Relaxed surfaces of Sc4Hf3O12 (P-1)

Miller indices refer to the conventional cell with roughly a = 6.1 Å, b = 6.1 Å, c = 12.2 Å, alpha = 99.4°, beta = 99.3°, gamma = 99.6°. A slab's termination, or an adsorbate's site, needn't be the most stable one. Unless it was free, the lattice is the bulk crystal's, which may come from another functional.

A (112) slab (24 Hf, 96 O and 32 Sc atoms), relaxed in r2SCAN:
152
Lattice="9.4077 0 0 -0.004 16.1593 0 0 0 25.8237" pbc="T T F"
O 1.048 5.433 7.648
O 6.344 10.286 7.623
O 1.854 2.126 7.681
O 4.261 4.534 7.668
O 8.921 12.52 7.681
O 5.807 13.596 7.665
O 5.152 1.048 8.003
O 7.832 3.035 8.012
O 3.516 7.921 8.037
O 0.424 9.166 7.993
O 3.067 11.063 8.023
O 8.106 15.99 8.086
Sc 5.806 3.136 8.398
Hf 2.358 4.038 8.372
Sc 1.414 7.388 8.373
Sc 0.92 11.126 8.427
Hf 7.05 12.078 8.382
Hf 6.173 15.445 8.446
Sc 9.279 1.614 8.466
Hf 4.547 9.728 8.463
Sc 8.587 4.892 8.743
Hf 3.149 0.833 8.81
Hf 4.721 6.303 8.812
Sc 7.876 8.856 8.792
Sc 3.776 12.983 8.809
Sc 0.009 14.368 8.794
O 6.4 5.084 9.015
O 5.926 8.098 9.029
O 4.079 15.037 9.012
O 1.236 0.009 9.051
O 8.859 6.944 9.109
O 1.643 13.078 9.127
O 3.477 2.662 9.617
O 0.648 3.712 9.605
O 2.995 5.617 9.635
O 8.127 10.721 9.594
O 5.246 11.755 9.559
O 7.631 13.715 9.658
O 6.046 2.774 10.387
O 1.582 7.744 10.412
O 4.137 9.539 10.45
O 6.251 15.828 10.439
O 8.885 1.553 10.504
O 1.261 10.833 10.479
O 3.122 0.403 10.888
O 8.228 5.152 10.931
O 5.107 6.451 10.891
O 7.792 8.427 10.943
O 3.481 13.24 10.959
O 0.417 14.503 10.958
Sc 6.219 4.666 11.231
Hf 9.242 7 11.235
Hf 1.513 12.718 11.242
Sc 1.023 0.335 11.25
Sc 5.715 8.394 11.266
Sc 4.486 15.061 11.295
Hf 7.031 1.334 11.463
Hf 2.34 9.328 11.5
Hf 0.14 3.609 11.634
Sc 8.419 10.341 11.622
Sc 4.86 11.73 11.612
Sc 3.728 2.306 11.663
Sc 3.159 6.001 11.681
Hf 7.826 14.09 11.696
O 1.185 5.449 11.929
O 1.643 2.287 11.967
O 4.253 4.229 12.032
O 6.314 10.349 11.99
O 8.916 12.322 11.974
O 5.885 13.557 11.972
O 7.773 2.911 12.514
O 3.372 7.935 12.541
O 0.544 9.069 12.474
O 3.022 10.995 12.515
O 8.044 15.987 12.486
O 5.314 1.17 12.554
O 1.303 0.026 13.282
O 6.309 5.05 13.309
O 8.769 6.791 13.27
O 6.034 8.133 13.338
O 1.649 13.125 13.308
O 4.127 15.051 13.349
O 0.422 3.732 13.792
O 7.764 13.771 13.834
O 3.49 2.511 13.894
O 3.032 5.674 13.856
O 8.193 10.563 13.851
O 5.162 11.798 13.85
Sc 1.516 1.96 14.143
Hf 6.253 10.03 14.128
Hf 4.535 4.352 14.189
Sc 0.946 5.655 14.161
Sc 9.218 12.39 14.211
Sc 5.66 13.779 14.202
Hf 2.33 14.792 14.324
Hf 7.052 6.627 14.361
Sc 0.184 9.059 14.528
Hf 4.84 0.961 14.589
Sc 7.863 3.295 14.593
Sc 3.651 7.626 14.574
Hf 3.158 11.403 14.581
Sc 8.363 15.726 14.558
O 8.975 1.51 14.932
O 5.854 2.809 14.892
O 1.553 7.558 14.935
O 4.254 9.617 14.866
O 1.19 10.88 14.865
O 6.286 15.693 14.881
O 5.197 6.408 15.32
O 3.409 13.288 15.345
O 3.092 0.217 15.412
O 8.037 5.187 15.436
O 7.827 8.292 15.385
O 0.534 14.581 15.374
O 1.68 2.344 16.189
O 4.027 4.249 16.219
O 1.198 5.299 16.206
O 6.448 10.405 16.165
O 5.951 13.399 16.229
O 8.832 12.365 16.264
O 5.223 1.017 16.715
O 3.028 11.042 16.697
O 7.682 2.877 16.809
O 3.439 7.952 16.773
O 0.592 9.083 16.812
O 8.152 16.022 16.795
Hf 9.361 1.657 17.012
Hf 1.526 7.128 17.013
Sc 4.661 9.753 17.03
Sc 0.895 11.137 17.015
Sc 6.202 15.264 17.032
Sc 5.496 3.069 17.081
Sc 8.276 4.825 17.426
Sc 4.803 6.347 17.357
Hf 7.906 8.675 17.378
Hf 7.029 12.042 17.442
Sc 3.75 12.994 17.397
Hf 0.124 14.392 17.361
Sc 3.261 0.573 17.45
Hf 2.317 3.923 17.451
O 5.972 8.13 17.737
O 1.159 0.04 17.787
O 6.25 4.926 17.811
O 8.93 6.913 17.82
O 1.603 13.057 17.8
O 4.247 14.955 17.831
O 2.82 5.835 18.143
O 5.157 11.6 18.143
O 3.626 2.528 18.176
O 0.414 3.427 18.156
O 8.272 10.524 18.159
O 7.734 13.834 18.201

A (10-4) slab (24 Hf, 96 O and 32 Sc atoms), relaxed in r2SCAN:
152
Lattice="6.1524 0 0 0.0094 24.9037 0 0 0 25.5797" pbc="T T F"
O 1.092 3.637 7.532
O 4.009 16.006 7.495
O 4.074 5.12 7.707
O 1.113 7.06 7.687
O 0.87 17.71 7.651
O 4.286 19.687 7.786
O 4.132 2.004 7.909
O 1.203 10.083 7.877
O 1.023 14.532 7.896
O 4.279 22.745 7.892
O 3.976 8.747 7.959
O 0.849 21.19 7.998
Hf 0.074 5.346 8.232
Sc 3.142 17.833 8.247
Sc 6.051 8.624 8.354
O 2.456 12.496 8.398
Sc 5.894 16.028 8.438
Sc 2.999 21.207 8.379
Hf 2.888 3.516 8.529
Sc 3.159 6.829 8.51
Hf 3.011 10.529 8.465
Hf 0.031 19.281 8.531
Sc 0.308 12.687 8.603
Hf 2.955 14.597 8.564
Hf 6.125 22.974 8.591
Sc 3.374 0.162 8.682
Sc 6.037 2.068 8.701
O 5.464 0.008 9.037
O 5.024 11.13 9.021
O 1.937 23.57 8.997
O 1.831 1.611 9.076
O 4.888 14.043 9.054
O 2.136 19.281 9.334
O 1.926 5.263 9.412
O 5.247 6.79 9.358
O 4.984 17.715 9.387
O 5.596 3.887 9.513
O 2.47 16.366 9.494
O 0.177 9.021 10.364
O 2.763 10.445 10.429
O 3.23 21.404 10.367
O 5.895 22.776 10.518
O 3.208 3.192 10.631
O 2.978 7.454 10.562
O 0.323 12.6 10.635
O 6.088 19.812 10.592
O 3.361 0.185 10.729
O 0.077 15.657 10.715
O 2.787 14.095 10.757
O 5.907 1.691 10.974
Hf 5.308 10.767 11.017
Sc 2.266 23.172 11.08
Sc 1.891 1.691 11.225
Sc 4.932 14.154 11.161
Sc 5.021 7.337 11.303
Hf 1.988 19.776 11.303
Hf 5.098 3.588 11.431
Sc 2.21 5.525 11.446
Hf 1.958 15.968 11.386
Sc 5.324 17.834 11.403
Hf 5.27 24.616 11.388
Sc 2.145 12.216 11.5
Hf 1.9 8.834 11.577
Sc 4.933 21.206 11.592
O 4.301 5.435 11.845
O 1.281 17.846 11.78
O 3.866 19.328 11.949
O 0.909 3.988 11.982
O 0.804 7.064 12.002
O 3.977 16.263 11.985
O 4.358 9.242 12.133
O 4.195 12.163 12.069
O 1.101 24.569 12.138
O 1.412 21.588 12.155
O 0.854 10.628 12.306
O 4.034 23.082 12.299
O 2.128 1.822 13.28
O 5.308 14.275 13.274
O 5.061 0.335 13.442
O 4.749 3.316 13.424
O 1.804 15.662 13.447
O 1.967 12.741 13.511
O 2.296 5.576 13.631
O 2.184 8.641 13.594
O 5.358 17.84 13.578
O 5.253 20.915 13.597
O 1.86 19.469 13.735
O 4.881 7.058 13.8
Sc 1.229 3.698 13.988
Hf 4.262 16.07 14.002
Sc 4.017 12.688 14.08
Sc 3.952 19.378 14.134
Hf 1.064 21.316 14.149
Hf 0.892 0.288 14.192
Sc 0.838 7.07 14.177
Hf 4.204 8.936 14.194
Hf 4.173 5.127 14.276
Sc 1.14 17.567 14.277
Sc 1.229 10.749 14.419
Sc 4.271 23.213 14.355
Sc 3.896 1.732 14.5
Hf 0.854 14.137 14.563
O 0.255 23.213 14.605
O 3.375 10.809 14.822
O 6.084 9.247 14.865
O 5.839 12.304 14.945
O 2.954 21.711 14.948
O 2.801 24.719 14.85
O 0.074 5.092 14.988
O 3.184 17.45 15.018
O 0.267 2.128 15.062
O 2.932 3.5 15.212
O 3.399 14.458 15.151
O 5.985 15.883 15.216
O 3.692 8.538 16.085
O 0.566 21.017 16.066
O 4.026 5.622 16.246
O 1.178 7.189 16.192
O 0.914 18.114 16.222
O 4.236 19.64 16.167
O 1.273 10.861 16.525
O 4.331 23.293 16.503
O 0.698 24.895 16.543
O 4.225 1.334 16.583
O 1.138 13.774 16.559
Sc 0.125 22.836 16.879
Sc 2.788 24.741 16.898
Hf 0.037 1.93 16.989
Hf 6.131 5.623 17.049
Hf 3.207 10.306 17.015
Sc 5.854 12.217 16.977
Sc 0.268 8.876 17.142
Hf 3.151 14.375 17.115
Sc 3.002 18.074 17.069
Hf 3.274 21.388 17.051
Sc 3.163 3.696 17.201
O 3.706 12.408 17.181
Sc 0.111 16.28 17.226
Sc 3.02 7.07 17.332
Hf 6.088 19.558 17.348
O 5.313 3.714 17.582
O 2.186 16.157 17.621
O 1.882 2.158 17.687
O 5.139 10.372 17.684
O 4.959 14.821 17.702
O 2.03 22.899 17.671
O 1.876 5.216 17.794
O 5.292 7.193 17.929
O 5.049 17.844 17.892
O 2.088 19.783 17.873
O 5.07 21.267 18.048
O 2.152 8.898 18.084

A (01-1) slab (12 Hf, 48 O and 16 Sc atoms), relaxed in r2SCAN:
76
Lattice="6.156 0 0 3.0176 12.3841 0 0 0 25.6691" pbc="T T F"
O 1.565 2.728 7.511
O 4.792 4.371 7.662
O 7.499 6.397 7.842
O 4.692 1.063 7.866
O 4.806 7.844 8.008
O 7.617 9.555 7.982
Sc 2.471 4.446 8.279
Sc 5.887 2.672 8.424
Sc 2.675 7.848 8.425
Sc 2.691 1.284 8.508
Hf 5.61 5.929 8.568
Hf 5.675 9.63 8.633
O 6.239 11.583 8.738
Hf 8.315 11.632 8.656
O 3.725 10.202 9.031
O 0.782 0.677 9.125
O 6.798 4.371 9.441
O 3.509 5.948 9.361
O 3.215 3.003 9.471
O 2.4 8.045 10.405
O 5.932 9.435 10.544
O 5.704 6.466 10.641
O 5.532 2.266 10.742
O 8.343 11.686 10.669
O 2.839 0.761 10.962
Sc 3.382 9.776 11.14
Hf 0.767 0.831 11.227
Hf 3.644 6.428 11.331
Hf 3.641 2.627 11.382
Sc 6.467 4.509 11.454
Sc 6.838 7.876 11.644
Sc 6.517 11.221 11.557
O 4.345 4.511 11.831
O 1.599 2.877 11.959
O 1.764 6.014 12.037
O 4.466 11.256 12.08
O 4.244 8.196 12.227
O 7.835 9.677 12.406
O 0.302 0.894 13.263
O 3.893 2.375 13.442
O 6.374 4.558 13.633
O 6.689 11.7 13.589
O 6.539 7.694 13.71
O 3.792 6.061 13.838
Sc 1.299 2.696 14.025
Sc 4.638 11.734 14.112
Sc 1.67 6.063 14.215
Hf 4.494 4.143 14.338
Hf 4.496 7.944 14.288
Hf 7.37 9.74 14.442
Sc 4.756 0.795 14.529
O 5.299 9.811 14.707
O 2.605 8.305 14.927
O 2.433 4.106 15.028
O 2.812 11.27 15
O 2.205 1.136 15.125
O 5.737 2.526 15.264
O 7.495 6.201 16.229
O 4.922 7.569 16.199
O 4.629 4.624 16.308
O 7.355 9.895 16.545
O 4.413 0.369 16.638
O 4.916 11.372 16.931
Hf 2.463 0.942 17.036
Hf 2.84 11.324 17.013
Hf 2.528 4.642 17.102
Sc 5.463 2.723 17.244
Sc 2.25 7.9 17.245
Sc 5.447 9.287 17.161
Sc 5.667 6.126 17.39
O 0.52 1.017 17.687
O 3.332 2.727 17.661
O 6.794 4.175 17.827
O 3.445 9.509 17.803
O 3.346 6.201 18.007
O 6.572 7.844 18.158

A (2-10) slab (24 Hf, 96 O and 32 Sc atoms), relaxed in r2SCAN:
152
Lattice="12.2139 0 0 3.0095 12.4391 0 0 0 25.723" pbc="T T F"
O 8.619 9.837 7.528
O 2.558 9.86 7.558
O 11.687 0.849 7.703
O 11.885 11.368 7.742
O 5.591 11.459 7.663
O 5.489 1.083 7.832
O 8.755 2.582 7.932
O 11.56 3.857 7.911
O 5.649 8.159 7.918
O 11.737 8.32 7.905
O 2.72 2.547 8.039
O 5.525 4.137 7.987
Hf 3.567 11.59 8.258
Sc 9.574 11.567 8.303
Sc 0.628 2.403 8.415
Sc 6.813 9.8 8.433
Sc 9.676 0.596 8.524
Hf 6.768 2.489 8.462
Hf 9.782 4.347 8.55
O 10.32 6.276 8.487
Sc 9.76 8.387 8.513
Hf 12.961 9.805 8.541
Sc 3.498 0.633 8.585
Hf 3.589 4.294 8.633
Hf 6.296 6.352 8.715
Sc 12.407 6.484 8.663
Sc 3.702 8.323 8.659
O 4.233 6.249 8.808
O 1.655 4.918 9.078
O 7.761 4.876 9.079
O 13.992 7.836 9.108
O 7.868 7.77 9.161
O 7.582 0.655 9.324
O 1.448 0.596 9.431
O 4.208 10.103 9.541
O 10.239 10.119 9.519
O 7.712 11.485 9.454
O 13.939 11.495 9.475
O 6.48 2.767 10.422
O 12.543 2.786 10.424
O 10.047 4.219 10.498
O 9.812 1.211 10.582
O 3.8 4.131 10.562
O 3.684 1.146 10.705
O 6.313 6.427 10.724
O 12.411 6.363 10.703
O 12.631 9.421 10.658
O 6.544 9.427 10.83
O 3.835 7.873 10.966
O 9.935 7.881 10.958
Hf 1.348 4.504 11.114
Sc 7.52 4.478 11.165
Sc 13.936 7.893 11.215
Sc 7.78 1.094 11.301
Hf 7.886 7.925 11.269
Sc 1.632 1.118 11.398
Hf 10.773 9.792 11.415
Hf 4.614 9.734 11.465
Hf 7.402 11.68 11.461
Sc 13.562 11.714 11.474
Sc 4.465 5.954 11.556
Sc 10.606 5.976 11.584
Sc 4.772 2.573 11.658
Hf 10.818 2.585 11.668
O 11.486 11.647 11.834
O 5.382 11.614 11.852
O 2.634 10.11 12.021
O 8.745 10.092 12.001
O 5.855 0.691 12.06
O 11.924 0.795 12.067
O 2.439 5.923 12.131
O 8.558 5.982 12.136
O 8.51 2.939 12.187
O 2.186 2.988 12.282
O 5.777 4.377 12.415
O 11.875 4.378 12.411
O 7.456 8.054 13.308
O 13.572 8.053 13.312
O 11.046 9.443 13.441
O 4.722 9.492 13.536
O 4.675 6.449 13.587
O 10.793 6.508 13.592
O 4.488 2.339 13.722
O 10.599 2.321 13.702
O 13.523 11.636 13.656
O 7.378 11.74 13.663
O 1.747 0.784 13.889
O 7.851 0.817 13.871
Sc 2.627 6.455 14.139
Hf 2.415 9.846 14.055
Sc 8.461 9.858 14.065
Sc 11.884 0.717 14.249
Sc 8.767 6.477 14.167
Hf 5.831 0.751 14.262
Hf 2.459 2.639 14.308
Hf 8.619 2.697 14.258
Sc 11.601 11.313 14.325
Sc 5.453 11.337 14.422
Hf 5.347 4.506 14.454
Sc 11.51 4.538 14.508
Hf 11.885 7.927 14.609
Sc 5.713 7.953 14.558
O 3.298 4.55 14.765
O 9.397 4.558 14.757
O 6.689 3.004 14.893
O 6.92 6.004 14.999
O 13.035 6.068 15.02
O 9.548 11.285 15.018
O 12.815 3.01 15.065
O 3.421 11.22 15.141
O 3.186 8.212 15.225
O 9.433 8.3 15.161
O 12.904 9.645 15.299
O 6.753 9.664 15.301
O 11.508 0.936 16.248
O 2.994 2.312 16.204
O 9.025 2.328 16.182
O 5.521 0.946 16.269
O 11.785 11.835 16.292
O 5.651 11.776 16.399
O 11.455 4.595 16.615
O 5.364 4.661 16.562
O 11.578 7.513 16.645
O 5.471 7.555 16.644
O 9 6.182 16.915
Hf 6.937 6.079 17.008
Sc 9.531 4.108 17.064
Sc 13.039 5.947 17.06
Hf 9.644 8.137 17.09
Sc 9.734 11.798 17.138
Hf 12.486 2.626 17.182
Sc 3.473 4.044 17.21
O 2.913 6.155 17.236
Hf 3.451 8.084 17.173
Sc 3.557 11.835 17.199
Sc 6.419 2.631 17.29
Hf 6.465 9.942 17.261
Sc 12.605 10.028 17.308
Sc 3.659 0.864 17.42
Hf 9.666 0.841 17.465
O 7.707 8.294 17.736
O 10.512 9.884 17.684
O 1.495 4.111 17.818
O 7.584 4.272 17.805
O 13.886 8.574 17.812
O 4.478 9.849 17.791
O 7.744 11.348 17.891
O 1.348 1.063 17.981
O 13.76 11.582 18.02
O 7.642 0.972 18.06
O 4.614 2.594 18.195
O 10.675 2.571 18.165

A (111) slab (24 Hf, 96 O and 32 Sc atoms), relaxed in r2SCAN:
152
Lattice="9.4077 0 0 4.6975 13.7624 0 0 0 29.6053" pbc="T T F"
O 3.544 8.768 7.383
O 10.466 6.606 7.609
O 4.232 5.724 7.943
Sc 11.098 8.477 8.159
O 1.846 3.49 8.379
O 7.875 4.523 8.478
Hf 4.613 7.65 8.517
Hf 2.295 5.427 8.678
Sc 8.6 6.568 8.821
O 9.131 8.536 8.787
O 5.158 2.679 8.939
Sc 5.908 4.688 8.858
O 6.47 6.78 8.912
O 8.12 1.484 9.249
Sc 9.246 3.253 9.275
O 10.56 12.918 9.302
O 2.871 7.349 9.533
O 4.234 11.94 9.601
Hf 6.191 1.095 9.751
Hf 3.137 2.567 9.834
O 11.098 9.804 9.799
O 10.028 5.543 9.973
O 1.24 1.849 10.229
O 3.387 4.523 10.243
O 5.104 8.654 10.322
O 7.677 10.598 10.264
Sc 9.42 0.144 10.356
O 4.099 0.791 10.389
Hf 11.77 11.655 10.381
Sc 5.573 10.753 10.644
Hf 9.206 9.329 10.67
Sc 8.43 12.56 10.654
O 6.086 4.929 10.867
O 8.211 7.376 10.896
O 6.319 12.719 10.969
O 8.822 3.559 11.25
Sc 6.227 6.97 11.224
O 12.316 13.457 11.335
Sc 3.158 8.4 11.386
O 9.953 11.511 11.544
O 6.24 1.923 11.606
O 10.597 7.927 11.789
O 12.868 10.441 11.753
Hf 9.585 6.103 11.929
O 3.079 2.657 11.952
O 4.256 6.699 12.123
Sc 0.985 2.703 12.298
Hf 7.042 3.751 12.271
Sc 3.671 4.729 12.265
O 0.418 0.709 12.472
O 10.989 4.765 12.57
Sc 4.517 1.396 12.676
O 5.894 10.793 12.7
O 8.185 13.283 12.675
O 8.782 9.501 12.807
O 7.859 5.5 12.915
Hf 6.227 12.787 13.113
O 6.33 7.75 13.187
Hf 7.83 0.479 13.258
O 5.268 3.799 13.325
O 5.88 0.048 13.607
O 8.014 2.483 13.621
O 3.081 8.507 13.588
Sc 9.575 11.949 13.572
Sc 3.744 10.52 13.826
Sc 10.383 8.623 13.895
Hf 7.09 9.514 13.907
O 13.62 12.552 13.869
O 9.883 6.644 14.028
Hf 4.579 7.256 14.227
O 11.023 10.662 14.195
O 1.267 2.842 14.354
O 3.461 5.41 14.383
O 7.704 11.403 14.562
O 4.145 1.848 14.681
Sc 10.867 4.918 14.752
Sc 7.916 6.338 14.853
O 5.231 9.408 14.925
O 6.369 13.616 15.044
O 5.915 5.846 15.222
O 8.109 8.415 15.251
O 7.761 0.595 15.41
Hf 4.797 4 15.378
O 8.901 4.612 15.577
Hf 2.286 1.743 15.698
Sc 8.401 2.634 15.71
O 9.862 12.466 15.736
Sc 5.633 0.736 15.779
O 6.295 2.75 16.018
O 10.77 8.773 15.984
O 12.904 11.209 15.998
Sc 4.499 13.07 16.034
O 4.108 7.457 16.28
Hf 10.953 10.777 16.347
O 3.046 3.506 16.418
Hf 7.846 12.232 16.493
O 10.925 5.756 16.691
O 10.002 1.756 16.798
O 3.482 0.464 16.905
Sc 4.86 9.861 16.929
O 5.889 11.736 16.931
O 7.795 6.491 17.035
O 8.958 10.548 17.134
Sc 5.705 6.527 17.34
Hf 11.742 7.505 17.334
Sc 8.391 8.553 17.307
O 5.12 4.558 17.482
Hf 9.199 5.154 17.676
O 6.297 8.599 17.653
O 8.187 3.33 17.816
O 5.916 0.816 17.853
O 12.544 9.334 17.999
O 13.528 13.508 18.062
Sc 6.219 2.856 18.219
O 11.165 11.562 18.27
Sc 3.149 4.286 18.381
O 9.962 7.697 18.356
O 7.755 12.3 18.636
O 10.572 3.881 18.709
O 3.29 6.328 18.738
Hf 9.578 1.927 18.936
Sc 3.803 0.504 18.961
Sc 5.644 12.459 18.951
O 5.277 10.466 19.216
Sc 9.364 11.112 19.25
Hf 11.711 13.364 19.224
O 1.699 0.659 19.341
O 4.273 2.603 19.284
O 5.989 6.733 19.363
O 8.137 9.408 19.377
O 8.756 5.713 19.632
O 7.686 1.452 19.806
Hf 6.239 8.689 19.771
Hf 12.592 10.161 19.854
O 9.84 13.079 20.004
O 6.505 3.908 20.072
Sc 9.537 8.003 20.33
O 12.921 12.1 20.303
O 10.664 9.772 20.357
O 2.906 4.476 20.694
Sc 3.468 6.568 20.747
O 4.218 8.577 20.667
O 9.653 2.721 20.818
Sc 10.184 4.689 20.785
Hf 7.081 5.83 20.927
Hf 4.763 3.607 21.088
O 10.909 6.733 21.127
O 7.53 7.766 21.226
Sc 7.685 2.779 21.447
O 5.144 5.533 21.662
O 8.318 4.65 21.996
O 5.833 2.488 22.222

A (01-1) slab (12 Hf, 48 O and 16 Sc atoms), relaxed in r2SCAN:
76
Lattice="6.156 0 0 3.0176 12.3841 0 0 0 25.6412" pbc="T T F"
O 2.656 7.92 7.494
O 5.74 9.572 7.693
O 8.615 11.555 7.729
O 2.646 0.764 7.901
O 5.408 2.049 7.861
O 5.639 6.466 7.927
Sc 3.578 9.754 8.237
Hf 0.624 0.653 8.399
Sc 6.907 8.005 8.418
Hf 3.598 2.526 8.518
O 4.21 4.455 8.531
Sc 6.582 11.186 8.5
Hf 3.703 6.564 8.591
Sc 6.381 4.65 8.656
O 1.583 3.033 8.992
O 1.78 5.989 9.117
O 4.5 11.246 9.318
O 7.839 9.641 9.417
O 4.151 8.278 9.551
O 0.306 0.947 10.36
O 3.905 2.416 10.462
O 6.719 11.71 10.617
O 6.303 4.604 10.687
O 6.573 7.674 10.779
O 3.87 6.023 10.869
Sc 1.306 2.662 11.075
Sc 1.693 6.147 11.206
Sc 4.649 11.698 11.284
Hf 7.437 9.803 11.404
Hf 4.513 4.107 11.525
Hf 4.652 7.927 11.472
Sc 4.749 0.741 11.597
O 5.39 9.789 11.813
O 2.651 8.286 11.994
O 8.885 11.274 12.02
O 2.467 4.097 12.126
O 2.243 1.155 12.157
O 5.731 2.585 12.354
O 7.526 6.174 13.287
O 4.635 4.662 13.515
O 4.858 7.604 13.484
O 4.45 0.473 13.648
O 7.389 9.869 13.621
O 4.729 11.354 13.828
Sc 2.352 8.018 14.044
Hf 2.588 4.652 14.116
Hf 2.449 0.832 14.169
Hf 8.838 11.34 14.237
Sc 5.408 2.612 14.436
Sc 5.47 9.445 14.357
Sc 5.796 6.097 14.566
O 3.232 2.737 14.772
O 0.528 1.085 14.863
O 6.954 4.156 14.954
O 3.4 9.433 15.024
O 3.196 6.343 15.179
O 6.796 7.812 15.281
O 2.951 0.481 16.09
O 8.435 11.502 16.224
O 5.618 9.898 16.323
O 5.321 2.77 16.524
O 5.518 5.726 16.649
Sc 6.877 4.109 16.985
Hf 3.398 2.195 17.05
O 2.892 4.304 17.11
Hf 3.503 6.233 17.124
Sc 3.537 9.957 17.141
Sc 0.194 0.754 17.223
Hf 6.477 8.106 17.242
Sc 6.541 11.389 17.404
O 1.462 2.293 17.714
O 4.455 7.995 17.74
O 1.693 6.71 17.78
O 7.66 9.588 17.912
O 4.379 11.571 17.948
O 4.445 0.839 18.147

A (2-10) slab (24 Hf, 96 O and 32 Sc atoms), relaxed in r2SCAN:
152
Lattice="12.2139 0 0 3.0095 12.4391 0 0 0 27.5089" pbc="T T F"
O 3.439 11.682 8.35
O 3.539 0.743 8.542
O 9.675 7.947 8.517
O 12.673 2.624 8.637
O 9.815 0.859 8.73
O 12.376 5.438 8.675
O 3.921 8.045 8.653
O 6.518 2.947 8.789
O 9.7 4.345 8.85
O 12.816 10.012 8.805
O 3.758 4.388 8.853
O 6.499 6.262 8.942
O 6.522 9.635 8.891
Sc 4.487 9.991 9.058
Hf 1.508 0.946 9.153
Sc 1.638 4.307 9.345
Hf 4.457 6.234 9.324
Hf 10.725 6.225 9.345
Sc 7.718 1.16 9.365
Sc 4.497 2.415 9.44
Sc 10.728 2.525 9.437
Hf 7.833 8.083 9.397
Hf 7.749 4.436 9.478
Sc 10.928 9.62 9.541
Hf 13.873 11.628 9.483
Sc 13.881 8.298 9.624
Sc 7.299 11.493 9.677
O 2.44 6.391 10.044
O 11.835 7.896 9.993
O 8.877 9.921 9.986
O 8.723 6.32 10.184
O 2.842 9.892 10.175
O 11.168 11.806 10.207
O 5.662 0.735 10.273
O 2.49 2.356 10.287
O 5.293 11.717 10.285
O 11.993 0.787 10.404
O 8.551 2.561 10.355
O 11.089 5.865 11.335
O 4.737 6.204 11.337
O 1.427 4.466 11.404
O 7.312 4.546 11.414
O 4.704 2.92 11.542
O 10.817 2.947 11.524
O 7.4 8.209 11.46
O 13.55 11.275 11.593
O 13.718 8.192 11.701
O 10.915 9.653 11.729
O 7.428 11.155 11.756
O 4.84 9.593 12.015
Hf 2.492 6.283 12.102
Hf 8.851 9.676 12.104
Sc 8.417 6.238 12.159
Sc 11.706 7.708 12.208
Hf 11.66 11.608 12.185
Hf 5.392 1.046 12.333
Sc 2.648 2.889 12.274
Sc 2.751 9.751 12.251
Hf 5.5 11.485 12.331
Sc 11.488 1.047 12.389
Sc 8.739 2.923 12.352
Hf 11.887 4.358 12.499
Sc 5.612 4.429 12.581
Sc 5.461 7.782 12.604
O 3.369 0.934 12.725
O 9.381 0.993 12.703
O 9.673 11.865 12.804
O 9.573 7.757 12.877
O 3.565 11.843 12.936
O 0.755 2.513 12.977
O 6.814 2.48 12.99
O 9.45 4.724 13.145
O 3.415 4.726 13.206
O 12.934 6.139 13.234
O 3.498 7.629 13.268
O 6.689 6.187 13.369
O 8.541 9.803 14.14
O 11.732 8.361 14.241
O 14.51 9.851 14.275
O 11.815 11.263 14.303
O 5.78 11.266 14.364
O 11.466 1.038 14.532
O 5.406 1.071 14.519
O 11.665 4.147 14.573
O 5.657 8.233 14.632
O 5.557 4.125 14.705
O 2.84 2.558 14.806
O 8.852 2.617 14.784
Sc 9.769 8.208 14.905
Sc 9.618 11.561 14.928
Hf 3.343 11.631 15.009
Sc 0.732 2.504 15.12
Sc 3.482 0.627 15.157
Sc 9.573 0.662 15.235
Hf 6.828 2.505 15.175
Hf 9.73 4.504 15.177
Hf 3.57 4.382 15.324
Sc 12.479 6.239 15.258
Sc 3.524 8.282 15.301
Sc 6.813 9.752 15.35
Hf 6.379 6.314 15.405
Hf 12.738 9.707 15.407
O 10.39 6.397 15.494
O 7.802 4.835 15.753
O 4.315 6.336 15.78
O 13.726 7.798 15.808
O 1.68 4.715 15.916
O 1.404 0.603 15.985
O 7.517 0.63 15.967
O 7.83 7.78 16.049
O 7.918 11.443 16.095
O 13.803 11.524 16.105
O 10.493 9.786 16.171
O 4.141 10.125 16.174
O 12.441 2.764 17.105
O 3.669 0.989 17.154
O 9.73 1.195 17.222
O 6.558 2.815 17.236
O 9.937 4.273 17.224
O 4.063 4.183 17.302
O 12.388 6.097 17.334
O 6.507 9.67 17.325
O 6.353 6.069 17.523
O 3.395 8.093 17.516
O 12.79 9.599 17.465
Sc 7.931 4.496 17.832
Sc 13.563 7.692 17.885
Hf 1.357 4.362 18.026
Sc 4.302 6.37 17.968
Hf 7.481 11.554 18.031
Sc 1.492 1.026 18.072
Sc 7.724 1.136 18.069
Sc 4.503 2.391 18.144
Hf 7.397 7.907 18.112
Hf 4.505 9.765 18.164
Hf 10.773 9.756 18.185
Sc 13.592 11.682 18.164
Hf 10.713 2.605 18.355
Sc 10.743 5.999 18.451
O 8.708 6.355 18.618
O 8.731 9.728 18.567
O 5.702 0.603 18.72
O 2.414 5.978 18.704
O 5.53 11.644 18.659
O 11.472 11.602 18.656
O 2.406 2.692 18.779
O 2.854 10.552 18.834
O 11.761 0.926 18.872
O 11.309 7.945 18.856
O 8.681 2.808 18.966
O 5.555 8.042 18.992
O 11.791 4.307 19.159
